Relaxed structures: Fm-3m TiN(100) on P63/mmc Ta4AlC3(0001)

7 cells of TiN(100) on 8 of Ta4AlC3(0001), with [011] along [11-20]; the film is strained by +4.2% and +3.1% in the plane and −1.3% along its normal. The learned potential PET-MAD placed the film on the substrate, for up to three pairs of terminations. DFT then relaxed up to 6 Å on each side of the interface, with the rest of the substrate held and the rest of the film rigid, and the same atoms of each slab alone.

The interface (8 Al, 24 C, 42 N, 32 Ta and 42 Ti atoms), relaxed in r2SCAN+rVV10:
148
Lattice="3.1185 0 0 0 21.6053 0 0 0 35.84" pbc="T T F"
Al 1.56 0.896 6.664
Al 0 3.596 6.664
Al 1.56 6.297 6.664
Al 0 8.998 6.664
Al 1.56 11.698 6.664
Al 0 14.399 6.664
Al 1.56 17.1 6.664
Al 0 19.8 6.664
Ta 3.115 0.004 8.858
Ta 1.556 2.704 8.858
Ta 3.115 5.405 8.858
Ta 1.556 8.106 8.858
Ta 3.115 10.806 8.858
Ta 1.556 13.507 8.858
Ta 3.115 16.208 8.858
Ta 1.556 18.908 8.858
C 3.116 1.801 10.051
C 1.557 4.502 10.051
C 3.116 7.203 10.051
C 1.557 9.903 10.051
C 3.116 12.604 10.051
C 1.557 15.305 10.051
C 3.116 18.005 10.051
C 1.557 20.706 10.051
Ta 1.558 0.899 11.337
Ta 3.117 3.6 11.337
Ta 1.558 6.3 11.337
Ta 3.117 9.001 11.337
Ta 1.558 11.702 11.337
Ta 3.117 14.402 11.337
Ta 1.558 17.103 11.337
Ta 3.117 19.804 11.337
C 0.006 0.015 12.628
C 3.114 16.189 12.63
C 1.569 18.911 12.61
C 1.551 2.698 12.672
C 3.112 5.397 12.687
C 1.553 8.107 12.687
C 3.109 10.814 12.681
C 1.556 13.503 12.663
Ta 0.018 17.992 13.909
Ta 1.575 20.728 13.932
Ta 3.09 1.794 14.022
Ta 1.571 4.486 14.044
Ta 1.563 9.923 14.044
Ta 3.1 12.635 14.035
Ta 1.563 15.326 13.997
Ta 3.09 7.202 14.051
C 0.018 19.807 15.106
C 1.604 17.121 15.194
C 1.57 0.829 15.254
C 3.066 3.54 15.33
C 1.586 6.275 15.321
C 3.062 9.029 15.334
C 1.589 11.765 15.314
C 3.064 14.483 15.301
Ta 1.592 18.916 16.27
Ta 1.399 2.537 16.522
Ta 0.118 5.324 16.538
Ta 1.417 8.105 16.52
Ta 0.104 10.892 16.537
Ta 1.441 13.657 16.509
Ta 0.075 16.368 16.481
Ta 0.089 21.434 16.485
N 0.418 16.894 18.643
Ti 2.956 18.906 18.601
N 0.414 20.915 18.65
N 0.755 2.244 18.723
N 0.585 5.173 18.743
N 0.738 8.102 18.746
N 0.579 11.029 18.747
N 0.736 13.96 18.715
Ti 1.94 0.613 18.879
Ti 2.308 3.682 18.921
Ti 2.164 6.607 18.915
Ti 2.184 9.585 18.91
Ti 2.269 12.505 18.915
Ti 1.939 15.581 18.865
N 2.206 18.897 20.674
Ti 0.553 17.249 20.766
Ti 0.556 20.549 20.772
N 2.142 0.47 20.868
Ti 0.637 2.037 20.874
N 2.193 3.557 20.906
Ti 0.622 5.099 20.901
N 2.201 6.596 20.911
Ti 0.665 8.097 20.901
N 2.195 9.602 20.908
Ti 0.614 11.102 20.903
N 2.186 12.643 20.902
Ti 0.629 14.162 20.872
N 2.14 15.72 20.863
Ti 2.221 18.899 22.836
Ti 2.12 0.375 22.911
N 0.612 14.244 22.95
Ti 2.123 15.821 22.91
N 0.607 17.356 22.882
N 0.606 20.445 22.886
N 0.617 1.954 22.952
Ti 2.214 3.5 22.952
N 0.632 5.036 22.972
Ti 2.175 6.547 22.963
N 0.622 8.101 22.971
Ti 2.177 9.653 22.963
N 0.63 11.165 22.971
Ti 2.207 12.694 22.95
N 2.18 0.383 25.004
Ti 0.617 1.927 25.025
N 2.18 3.47 25.004
Ti 0.617 5.013 25.025
N 2.18 6.556 25.004
Ti 0.617 8.1 25.025
N 2.18 9.643 25.004
Ti 0.617 11.186 25.025
N 2.18 12.729 25.004
Ti 0.617 14.273 25.025
N 2.18 15.816 25.004
Ti 0.617 17.359 25.025
N 2.18 18.902 25.004
Ti 0.617 20.446 25.025
Ti 2.179 0.382 27.086
N 0.621 1.926 27.106
Ti 2.179 3.469 27.086
N 0.621 5.013 27.106
Ti 2.179 6.555 27.086
N 0.621 8.099 27.106
Ti 2.179 9.642 27.086
N 0.621 11.185 27.106
Ti 2.179 12.728 27.086
N 0.621 14.272 27.106
Ti 2.179 15.815 27.086
N 0.621 17.358 27.106
Ti 2.179 18.901 27.086
N 0.621 20.445 27.106
Ti 0.621 1.925 29.053
Ti 0.621 5.011 29.053
Ti 0.621 8.098 29.053
Ti 0.621 11.184 29.053
Ti 0.621 14.271 29.053
Ti 0.621 17.357 29.053
Ti 0.621 20.444 29.053
N 2.183 0.384 29.203
N 2.183 3.47 29.203
N 2.183 6.557 29.203
N 2.183 9.643 29.203
N 2.183 12.73 29.203
N 2.183 15.816 29.203
N 2.183 18.902 29.203

The strained slab of Fm-3m TiN(100) alone (42 N and 42 Ti atoms), relaxed in r2SCAN+rVV10:
84
Lattice="3.1185 0 0 0 21.6053 0 0 0 24" pbc="T T F"
N 0.62 1.932 6.776
N 0.62 5.018 6.776
N 0.62 8.105 6.776
N 0.62 11.191 6.776
N 0.62 14.278 6.776
N 0.62 17.364 6.776
N 0.62 20.451 6.776
Ti 2.178 0.388 6.922
Ti 2.178 3.474 6.922
Ti 2.178 6.561 6.922
Ti 2.178 9.647 6.922
Ti 2.178 12.734 6.922
Ti 2.178 15.82 6.922
Ti 2.178 18.907 6.922
N 2.179 0.389 8.867
Ti 0.619 1.932 8.902
N 2.179 3.475 8.867
Ti 0.619 5.018 8.902
N 2.179 6.561 8.867
Ti 0.619 8.105 8.902
N 2.179 9.648 8.867
Ti 0.619 11.191 8.902
N 2.179 12.734 8.867
Ti 0.619 14.278 8.902
N 2.179 15.821 8.867
Ti 0.619 17.364 8.902
N 2.179 18.907 8.867
Ti 0.619 20.451 8.902
Ti 2.178 0.389 10.951
N 0.619 1.932 10.984
Ti 2.178 3.475 10.951
N 0.619 5.018 10.984
Ti 2.178 6.562 10.951
N 0.619 8.105 10.984
Ti 2.178 9.648 10.951
N 0.619 11.191 10.984
Ti 2.178 12.735 10.951
N 0.619 14.278 10.984
Ti 2.178 15.821 10.951
N 0.619 17.364 10.984
Ti 2.178 18.908 10.951
N 0.619 20.451 10.984
N 2.18 0.389 13.03
N 2.18 3.475 13.03
N 2.18 6.562 13.03
N 2.18 9.648 13.03
N 2.18 12.735 13.03
N 2.18 15.821 13.03
N 2.18 18.908 13.03
Ti 0.617 1.933 13.051
Ti 0.617 5.019 13.051
Ti 0.617 8.105 13.051
Ti 0.617 11.192 13.051
Ti 0.617 14.278 13.051
Ti 0.617 17.365 13.051
Ti 0.617 20.451 13.051
Ti 2.179 0.388 15.112
N 0.622 1.932 15.132
Ti 2.179 3.474 15.112
N 0.622 5.018 15.132
Ti 2.179 6.561 15.112
N 0.622 8.105 15.132
Ti 2.179 9.647 15.112
N 0.621 11.191 15.132
Ti 2.179 12.734 15.112
N 0.622 14.277 15.132
Ti 2.179 15.82 15.112
N 0.622 17.364 15.132
Ti 2.179 18.907 15.112
N 0.622 20.451 15.132
Ti 0.622 1.93 17.079
Ti 0.622 5.017 17.079
Ti 0.622 8.103 17.079
Ti 0.621 11.19 17.079
Ti 0.622 14.276 17.079
Ti 0.622 17.363 17.079
Ti 0.622 20.449 17.079
N 2.183 0.389 17.228
N 2.183 3.476 17.228
N 2.183 6.562 17.228
N 2.183 9.649 17.228
N 2.183 12.735 17.228
N 2.183 15.822 17.228
N 2.183 18.908 17.228

The interface (8 Al, 24 C, 42 N, 32 Ta and 42 Ti atoms), relaxed in r2SCAN+rVV10:
148
Lattice="3.1185 0 0 0 21.6053 0 0 0 35.84" pbc="T T F"
Ta 0.001 0.004 6.785
Ta 1.56 2.704 6.785
Ta 0.001 5.405 6.785
Ta 1.56 8.106 6.785
Ta 0.001 10.806 6.785
Ta 1.56 13.507 6.785
Ta 0.001 16.208 6.785
Ta 1.56 18.908 6.785
C 1.562 0.903 7.987
C 0.003 3.604 7.987
C 1.562 6.305 7.987
C 0.003 9.005 7.987
C 1.562 11.706 7.987
C 0.003 14.407 7.987
C 1.562 17.107 7.987
C 0.003 19.808 7.987
Ta 0.004 1.803 9.269
Ta 1.563 4.503 9.269
Ta 0.004 7.204 9.269
Ta 1.563 9.905 9.269
Ta 0.004 12.605 9.269
Ta 1.563 15.306 9.269
Ta 0.004 18.007 9.269
Ta 1.563 20.707 9.269
C 0.002 0 10.595
C 1.561 2.7 10.595
C 0.002 5.401 10.595
C 1.561 8.102 10.595
C 0.002 10.802 10.595
C 1.561 13.503 10.595
C 0.002 16.204 10.595
C 1.561 18.904 10.595
Ta 1.561 6.303 11.936
Ta 0.002 8.986 11.911
Ta 1.561 11.71 11.859
Ta 0.002 14.411 11.877
Ta 1.561 17.113 11.918
Ta 1.561 0.897 11.952
Ta 0.002 3.588 11.972
Ta 0.002 19.79 11.962
C 1.561 9.887 13.148
C 0.002 12.609 13.098
C 1.562 15.327 13.135
C 0.002 7.235 13.212
C 0.002 17.992 13.226
C 0.002 1.806 13.26
C 1.562 4.502 13.252
C 1.562 20.667 13.252
Ta 0.002 10.831 14.28
Ta 1.561 13.519 14.278
Ta 0.002 16.137 14.338
Ta 0.002 5.439 14.402
Ta 0.002 21.559 14.416
Ta 1.561 8.152 14.477
Ta 1.561 18.833 14.526
Ta 1.561 2.708 14.569
Al 1.561 11.862 16.245
Al 0.001 14.19 16.549
Al 3.117 1.301 16.715
Al 3.117 4.149 16.714
Al 0 7.105 16.68
Al 0 19.941 16.668
Al 0.002 9.894 16.832
Al 3.116 17.046 16.769
N 3.118 13.662 18.544
N 3.118 1.237 18.638
N 3.118 4.26 18.636
N 0 7.261 18.638
N 3.118 19.838 18.615
N 0 10.413 18.736
N 3.118 16.756 18.662
Ti 1.559 2.739 18.785
Ti 1.56 8.743 18.807
Ti 1.558 12.081 18.815
Ti 1.559 15.158 18.836
Ti 1.559 18.341 18.786
Ti 1.559 21.331 18.848
Ti 1.559 5.796 18.854
Ti 3.118 1.258 20.786
N 1.559 2.755 20.806
Ti 0 4.248 20.788
N 1.559 5.811 20.803
Ti 3.118 7.366 20.791
N 1.559 8.916 20.812
Ti 0 10.447 20.758
N 1.559 12.013 20.807
Ti 3.118 13.572 20.764
N 1.559 15.147 20.782
Ti 0 16.75 20.77
N 1.559 18.241 20.802
Ti 3.118 19.755 20.784
N 1.559 21.308 20.799
Ti 1.559 12.047 22.847
Ti 1.559 15.104 22.841
N 0 1.23 22.879
Ti 1.559 2.761 22.873
N 0 4.299 22.879
Ti 1.559 5.849 22.859
N 0 7.383 22.879
Ti 1.559 8.912 22.871
N 0 10.471 22.875
N 0 13.576 22.867
N 0 16.669 22.871
Ti 1.559 18.214 22.867
N 0 19.747 22.875
Ti 1.559 21.29 22.859
N 1.561 2.765 24.932
N 1.561 5.852 24.932
N 1.561 8.938 24.932
N 1.561 12.025 24.932
N 1.561 15.111 24.932
N 1.561 18.198 24.932
N 1.561 21.284 24.932
Ti 3.116 1.222 24.953
Ti 3.116 4.309 24.953
Ti 3.116 7.395 24.953
Ti 3.116 10.482 24.953
Ti 3.116 13.568 24.953
Ti 3.116 16.655 24.953
Ti 3.116 19.741 24.953
N 0.002 1.222 27.033
Ti 1.56 2.764 27.014
N 0.002 4.308 27.033
Ti 1.56 5.851 27.014
N 0.002 7.394 27.033
Ti 1.56 8.937 27.014
N 0.002 10.481 27.033
Ti 1.56 12.023 27.014
N 0.002 13.567 27.033
Ti 1.56 15.11 27.014
N 0.002 16.654 27.033
Ti 1.56 18.196 27.014
N 0.002 19.74 27.033
Ti 1.56 21.283 27.014
Ti 0.002 1.22 28.98
Ti 0.002 4.307 28.98
Ti 0.002 7.393 28.98
Ti 0.002 10.48 28.98
Ti 0.002 13.566 28.98
Ti 0.002 16.653 28.98
Ti 0.002 19.739 28.98
N 1.564 2.766 29.13
N 1.564 5.852 29.13
N 1.564 8.939 29.13
N 1.564 12.025 29.13
N 1.564 15.111 29.13
N 1.564 18.198 29.13
N 1.564 21.284 29.13
